Relaxed surfaces of SnLi2Pd (F-43m)

Miller indices refer to the conventional cell with roughly a = 6.3 Å. A slab's termination, or an adsorbate's site, needn't be the most stable one. Unless it was free, the lattice is the bulk crystal's, which may come from another functional.

A (111) slab (4 Li, 2 Pd and 2 Sn atoms), relaxed in RPBE with the first 4 atoms held:
8
Lattice="4.5635 0 0 -2.2818 3.9521 0 0 0 20.8007" pbc="T T F"
Sn 0 0 9.003
Li 0 2.635 9.935
Li 2.282 1.317 10.866
Pd 0 0 11.798
Li 0 2.635 7.348
Pd 2.282 1.317 8.345
Sn 0 2.635 12.617
Li 2.282 1.317 13.61

A (111) slab (4 Li, 2 Pd and 2 Sn atoms), relaxed in RPBE with the first 4 atoms held:
8
Lattice="4.5635 0 0 -2.2818 3.9521 0 0 0 20.8007" pbc="T T F"
Li 0 2.635 6.098
Pd 2.282 1.317 7.095
Sn 0 0 7.753
Li 0 2.635 8.685
Li 2.282 1.317 9.703
Pd 0 0 10.697
Sn 0 2.635 11.415
Li 2.282 1.317 12.436

A (111) slab with H added as an adsorbate (1 H, 12 Li, 6 Pd and 6 Sn atoms), relaxed in RPBE with the first 12 atoms held:
25
Lattice="0 7.9043 0 -6.8453 3.9521 0 0 0 20.8007" pbc="T T F"
Li -2.282 1.317 5.941
Li -4.564 5.27 5.941
Li 0 5.27 5.941
Sn -4.564 2.635 6.933
Sn 0 2.635 6.933
Sn -2.282 6.587 6.933
Pd 0 0 7.753
Pd -2.282 3.952 7.753
Pd -4.564 7.904 7.753
Li -2.282 1.317 8.685
Li -4.564 5.27 8.685
Li 0 5.27 8.685
Li -6.84 6.593 9.714
Li -2.287 6.593 9.714
Li -4.564 10.492 9.728
Sn -6.819 3.967 10.625
Sn -2.309 3.967 10.625
Sn -4.564 7.854 10.679
Pd -6.843 9.22 11.226
Pd -2.284 9.22 11.226
Pd -4.564 5.271 11.524
Li -6.755 6.494 12.4
Li -2.372 6.494 12.4
Li -4.564 2.842 12.469
H -4.564 4.793 13.153

A (111) slab with H added as an adsorbate (1 H, 12 Li, 6 Pd and 6 Sn atoms), relaxed in RPBE with the first 12 atoms held:
25
Lattice="0 7.9043 0 -6.8453 3.9521 0 0 0 20.8007" pbc="T T F"
Li -4.564 2.635 6.098
Li 0 2.635 6.098
Li -2.282 6.587 6.098
Pd -2.282 1.317 7.095
Pd -4.564 5.27 7.095
Pd 0 5.27 7.095
Sn 0 0 7.753
Sn -2.282 3.952 7.753
Sn -4.564 7.904 7.753
Li -4.564 2.635 8.685
Li 0 2.635 8.685
Li -2.282 6.587 8.685
Li -4.601 5.241 9.717
Li -2.245 9.193 9.717
Li 0 5.281 9.772
Pd -2.347 3.925 10.569
Pd -4.498 7.877 10.569
Pd 0 0 10.847
Sn 0 2.7 11.44
Sn -2.268 6.515 11.469
Sn -4.578 10.467 11.469
Li -4.552 5.201 12.459
Li -2.293 9.153 12.459
Li 0 5.171 12.678
H 0 3.226 13.229
